Relaxed structures from a DFT study of C on Si's site next to P on Si's site in SiO2 (P3221)

They can include metastable forms, forms that only their symmetry keeps from distorting, and reference structures, such as a clean host or a free molecule. Many lattices were held, and may come from another functional. Learned potentials proposed many of the starting structures, and made any amorphous part.

A supercell with the defect (1 C, 48 O, 1 P and 22 Si atoms, charge +1), relaxed in r2SCAN:
72
Lattice="0 -8.5203 -5.416 0 8.5203 -5.416 9.8384 0 -5.416" pbc="T T T"
O 8.12 0.607 -13.867
O 6.229 -1.122 -13.342
O 8.785 3.065 -13.265
Si 7.179 0.016 -12.703
Si 9.623 -4.22 -12.638
Si 9.731 4.212 -12.641
O 6.233 1.18 -12.072
O 8.699 -3.092 -11.939
O 8.776 5.305 -11.948
O 8.112 -0.563 -11.515
O 5.458 3.652 -11.452
O 3.273 -0.619 -11.424
Si 6.149 2.219 -10.856
Si 8.712 6.494 -10.863
Si 3.783 -1.997 -10.767
Si 8.663 -1.915 -10.841
O 7.728 -6.015 -10.233
O 5.287 -1.686 -10.165
O 2.748 2.555 -10.225
O 7.584 2.588 -10.248
O 0.326 1.737 -9.661
O 5.162 1.745 -9.689
O 2.791 -2.441 -9.575
O 7.643 -2.322 -9.625
O 7.732 6.055 -9.649
Si 8.588 2.09 -9.058
Si 8.696 -6.531 -9.046
P 6.201 -2.277 -9.026
Si 1.282 -2.211 -9.024
Si 3.708 2.032 -9.029
Si 6.251 6.231 -9.047
O 5.757 -3.575 -8.519
O 0.735 -3.58 -8.365
O 3.178 0.654 -8.403
O 8.028 0.71 -8.426
O 5.718 4.868 -8.38
O 1.263 -1.06 -7.882
O 6.234 -1.143 -7.94
O 3.81 3.153 -7.873
O 8.645 3.211 -7.901
O 3.919 -5.401 -7.592
Si 2.338 -0.054 -7.224
Si 7.189 -0.001 -7.245
Si 4.782 4.26 -7.211
C 4.429 -4.585 -6.756
O 1.382 -7.395 -6.583
O 3.795 -3.494 -6.543
O 6.236 1.047 -6.474
O 3.882 5.398 -6.501
O 3.373 -0.92 -6.331
O 1.606 1.038 -6.305
O 8.178 -0.691 -6.18
O 0.727 -4.9 -6.095
O 0.907 3.589 -6.129
O 5.738 3.605 -6.099
Si 3.804 -2.181 -5.466
Si 1.281 -6.261 -5.435
Si 6.245 2.261 -5.392
Si 1.361 2.281 -5.307
O 5.263 -1.93 -4.871
O 0.277 -1.705 -4.762
O 0.344 6.77 -4.84
O 2.73 2.648 -4.503
O 2.736 -2.569 -4.338
O 0.217 1.843 -4.255
O 5.255 1.884 -4.161
Si 1.303 -2.264 -3.64
Si 3.824 2.063 -3.482
O 0.76 -3.635 -2.999
O 3.34 0.668 -2.868
O 1.477 -1.15 -2.487
Si 2.354 -0.009 -1.771

A supercell with the defect (1 C, 48 O, 1 P and 22 Si atoms, charge +1), relaxed in HSE06:
72
Lattice="0 -8.5203 -5.416 0 8.5203 -5.416 9.8384 0 -5.416" pbc="T T T"
O 8.128 0.616 -13.855
O 6.236 -1.109 -13.352
O 8.798 3.071 -13.27
Si 7.186 0.016 -12.703
Si 9.632 -4.22 -12.639
Si 9.743 4.21 -12.64
O 6.245 1.175 -12.064
O 8.711 -3.102 -11.927
O 8.792 5.29 -11.93
O 8.114 -0.577 -11.523
O 5.453 3.64 -11.466
O 3.274 -0.636 -11.432
Si 6.143 2.217 -10.859
Si 8.713 6.488 -10.863
Si 3.781 -2.006 -10.766
Si 8.659 -1.922 -10.84
O 7.71 -6.01 -10.213
O 5.273 -1.688 -10.152
O 2.733 2.546 -10.217
O 7.567 2.594 -10.239
O 0.309 1.735 -9.675
O 5.148 1.744 -9.703
O 7.716 6.063 -9.664
O 2.78 -2.446 -9.585
O 7.629 -2.326 -9.639
Si 8.583 2.101 -9.063
Si 8.693 -6.525 -9.044
P 6.199 -2.268 -9.023
Si 1.282 -2.205 -9.022
Si 3.705 2.037 -9.031
Si 6.246 6.239 -9.047
O 5.761 -3.557 -8.498
O 0.742 -3.567 -8.352
O 3.188 0.668 -8.385
O 8.032 0.73 -8.417
O 5.728 4.882 -8.366
O 6.248 -1.127 -7.951
O 1.278 -1.05 -7.89
O 3.818 3.168 -7.892
O 8.655 3.225 -7.915
O 3.923 -5.384 -7.608
Si 2.348 -0.054 -7.22
Si 7.203 0 -7.245
Si 4.79 4.259 -7.213
C 4.431 -4.585 -6.763
O 1.387 -7.41 -6.574
O 3.803 -3.5 -6.538
O 6.254 1.031 -6.455
O 3.895 5.386 -6.49
O 3.379 -0.929 -6.338
O 1.617 1.025 -6.291
O 8.196 -0.706 -6.201
O 0.731 -4.916 -6.109
O 0.923 3.574 -6.146
O 5.738 3.584 -6.112
Si 3.797 -2.187 -5.468
Si 1.275 -6.272 -5.437
Si 6.24 2.252 -5.389
Si 1.358 2.273 -5.309
O 5.243 -1.933 -4.855
O 0.333 6.771 -4.826
O 0.261 -1.7 -4.75
O 2.713 2.641 -4.49
O 2.717 -2.569 -4.355
O 0.199 1.847 -4.275
O 5.236 1.882 -4.172
Si 1.297 -2.257 -3.641
Si 3.817 2.066 -3.481
O 0.76 -3.622 -2.991
O 3.346 0.678 -2.851
O 1.487 -1.142 -2.5
Si 2.36 -0.012 -1.769

A supercell with the defect (1 C, 48 O, 1 P and 22 Si atoms, charge +1), relaxed in PBEsol:
72
Lattice="0 -8.5203 -5.416 0 8.5203 -5.416 9.8384 0 -5.416" pbc="T T T"
O 8.121 0.58 -13.883
O 6.215 -1.14 -13.317
O 8.765 3.048 -13.242
Si 7.174 0.014 -12.701
Si 9.61 -4.223 -12.637
Si 9.717 4.214 -12.64
O 6.219 1.193 -12.092
O 8.675 -3.081 -11.955
O 8.749 5.325 -11.973
O 8.107 -0.541 -11.49
O 5.465 3.674 -11.452
O 3.267 -0.597 -11.4
Si 6.158 2.231 -10.864
Si 8.715 6.505 -10.865
Si 3.784 -1.993 -10.765
Si 8.662 -1.911 -10.837
O 7.607 2.605 -10.269
O 7.749 -6.01 -10.247
O 5.299 -1.684 -10.171
O 2.767 2.571 -10.24
O 5.183 1.747 -9.678
O 2.804 -2.462 -9.562
O 7.658 -2.338 -9.603
O 0.349 1.729 -9.637
O 7.752 6.048 -9.633
Si 8.59 2.081 -9.061
Si 8.702 -6.541 -9.043
P 6.199 -2.294 -9.017
Si 1.283 -2.224 -9.026
Si 3.714 2.028 -9.032
Si 6.257 6.223 -9.043
O 5.745 -3.605 -8.52
O 8.019 0.686 -8.455
O 0.725 -3.606 -8.385
O 3.176 0.632 -8.431
O 5.716 4.841 -8.401
O 6.217 -1.163 -7.913
O 1.249 -1.078 -7.868
O 8.623 3.191 -7.88
O 3.795 3.134 -7.849
O 3.917 -5.399 -7.591
Si 2.33 -0.052 -7.231
Si 7.181 -0.001 -7.248
Si 4.776 4.26 -7.21
C 4.437 -4.568 -6.768
O 1.362 -7.38 -6.596
O 3.793 -3.474 -6.561
O 6.218 1.064 -6.497
O 3.867 5.416 -6.525
O 3.377 -0.891 -6.313
O 1.585 1.06 -6.334
O 8.18 -0.66 -6.162
O 0.72 -4.876 -6.074
O 0.897 3.621 -6.105
O 5.735 3.632 -6.073
Si 3.812 -2.17 -5.463
Si 1.284 -6.251 -5.431
Si 6.251 2.267 -5.393
Si 1.363 2.293 -5.308
O 5.283 -1.914 -4.88
O 0.363 6.777 -4.86
O 0.291 -1.696 -4.776
O 2.75 2.659 -4.52
O 2.753 -2.579 -4.322
O 0.236 1.831 -4.236
O 5.277 1.866 -4.147
Si 1.304 -2.272 -3.638
Si 3.832 2.059 -3.483
O 0.753 -3.658 -3.018
O 3.338 0.654 -2.876
O 1.461 -1.164 -2.467
Si 2.344 -0.006 -1.765

A supercell with the defect (1 C, 48 O, 1 P and 22 Si atoms, charge +1), relaxed in RPBE:
72
Lattice="0 -8.5203 -5.416 0 8.5203 -5.416 9.8384 0 -5.416" pbc="T T T"
O 8.106 0.562 -13.904
O 6.209 -1.162 -13.286
O 8.742 3.036 -13.229
Si 7.173 0.01 -12.696
Si 9.612 -4.226 -12.635
Si 9.692 4.219 -12.643
O 6.209 1.193 -12.092
O 8.675 -3.067 -11.97
O 8.714 5.342 -11.995
O 8.136 -0.513 -11.487
O 5.455 3.686 -11.454
O 3.273 -0.578 -11.394
Si 6.159 2.236 -10.861
Si 8.715 6.511 -10.864
Si 3.796 -1.985 -10.77
Si 8.69 -1.896 -10.844
O 7.758 -6.001 -10.261
O 7.616 2.618 -10.275
O 5.327 -1.677 -10.19
O 2.771 2.563 -10.235
O 5.197 1.743 -9.662
O 2.829 -2.471 -9.554
O 7.702 -2.322 -9.589
O 0.354 1.714 -9.623
O 7.765 6.04 -9.619
Si 8.592 2.076 -9.058
Si 8.695 -6.548 -9.044
P 6.224 -2.304 -9.026
Si 1.295 -2.242 -9.03
Si 3.716 2.012 -9.021
Si 6.26 6.218 -9.038
O 5.785 -3.636 -8.559
O 8.017 0.67 -8.464
O 0.742 -3.636 -8.394
O 3.19 0.601 -8.431
O 5.704 4.821 -8.425
O 6.21 -1.186 -7.893
O 1.242 -1.098 -7.861
O 8.615 3.181 -7.865
O 3.776 3.117 -7.827
O 3.879 -5.391 -7.592
Si 2.312 -0.049 -7.227
Si 7.175 -0.002 -7.244
Si 4.765 4.258 -7.214
C 4.417 -4.558 -6.77
O 1.344 -7.375 -6.606
O 3.786 -3.445 -6.576
O 6.197 1.071 -6.509
O 3.852 5.428 -6.544
O 1.535 1.088 -6.381
O 3.348 -0.851 -6.253
O 0.721 -4.863 -6.053
O 8.185 -0.634 -6.14
O 0.875 3.654 -6.086
O 5.737 3.652 -6.068
Si 1.281 -6.253 -5.423
Si 3.815 -2.151 -5.444
Si 6.25 2.275 -5.397
Si 1.352 2.304 -5.319
O 5.3 -1.883 -4.884
O 0.379 6.765 -4.873
O 0.336 -1.687 -4.801
O 2.761 2.661 -4.554
O 2.784 -2.598 -4.282
O 0.247 1.819 -4.223
O 5.285 1.862 -4.138
Si 1.313 -2.282 -3.633
Si 3.826 2.054 -3.495
O 0.737 -3.674 -3.034
O 3.323 0.64 -2.901
O 1.439 -1.177 -2.447
Si 2.334 -0.007 -1.766
